Zr4SiSn (I422)

Zr4SiSn was derived from Zr4AlSn (I422; itself a constructed crystal) by replacing Al by Si.

Method
Structure relaxed by r2SCAN in our DFT code. Relaxed separately: PBEsol (our DFT code).

Computing times, on virtual CPUs of a shared AMD EPYC server
Method | k-points | One run
r2SCAN (our DFT code) | 8×8×8 | 61 s on 1 CPU
PBEsol (our DFT code) | 8×8×8 | 39 s on 1 CPU
mBEEF (VASP) | 8×8×8 | not given
SCAN (VASP) | 8×8×8 | not given
HSE06 (our DFT code) | 7×7×7 | 75 s on 4 CPUs
One run is the wall time to compute the 6-atom cell from scratch, at fixed geometry with those k-points, plus any analysis of its bands, orbitals and charges, which differs between methods.

The plasma energy is the unscreened one, from the bands' slopes on the Fermi surface, which was sampled on a fine grid of its own, and not on the k-mesh. It is not the plasmon's energy, which is shifted by transitions between bands. Among metals that have been measured, Drude fits to optical data mostly come within 10% of such values for simple and noble metals. They are up to about 40% lower for transition metals and their compounds, and lower still for strongly correlated ones. The mean over directions is a root mean square, and can be far from the value in any one direction: here the values in the basal plane and along c differ by a factor of up to 1.5. The resistivity is only the part that phonons cause in a perfect, ordered crystal, by the Boltzmann equation with harmonic phonons and no thermal expansion. In tests, half of 74 compounds measured 1.1 to 2 times r2SCAN's value, or 1.2 to 2.1 times PBEsol's, in part from their defects. A quarter measured more, carbides often several times as much, and a few about a third less than was computed. The mean over directions is the inverse of the mean conductivity, and is near a polycrystal's value.

Structure
The crystal is tetragonal (I422). Its primitive cell in POSCAR format:
Zr4SiSn
1.0
-3.4029 3.4029 2.7449
3.4029 -3.4029 2.7449
3.4029 3.4029 -2.7449
Si Zr Sn
1 4 1
Direct
0 0 0
0.9032 0.4032 0.8064
0.4032 0.5968 0.5
0.5968 0.0968 0.1936
0.0968 0.9032 0.5
0.5 0.5 0

Properties
Property | Method and value
Formation energy (eV/atom) | r2SCAN gives −0.634, PBEsol gives −0.637
Volume per atom (Å³) | r2SCAN gives 21.19, PBEsol gives 20.56
Resistivity from phonons at 300 K (mean over directions), in μΩ cm | r2SCAN gives 27.5, PBEsol gives 26.5
Drude plasma energy (mean over directions), in eV | r2SCAN gives 3.26, PBEsol gives 3.25

It has no band gap in r2SCAN, and the states at the Fermi level are mainly Zr d. It has none in HSE06 either.

Stability
At 0 K, r2SCAN finds no imaginary vibration in a supercell of 48 atoms.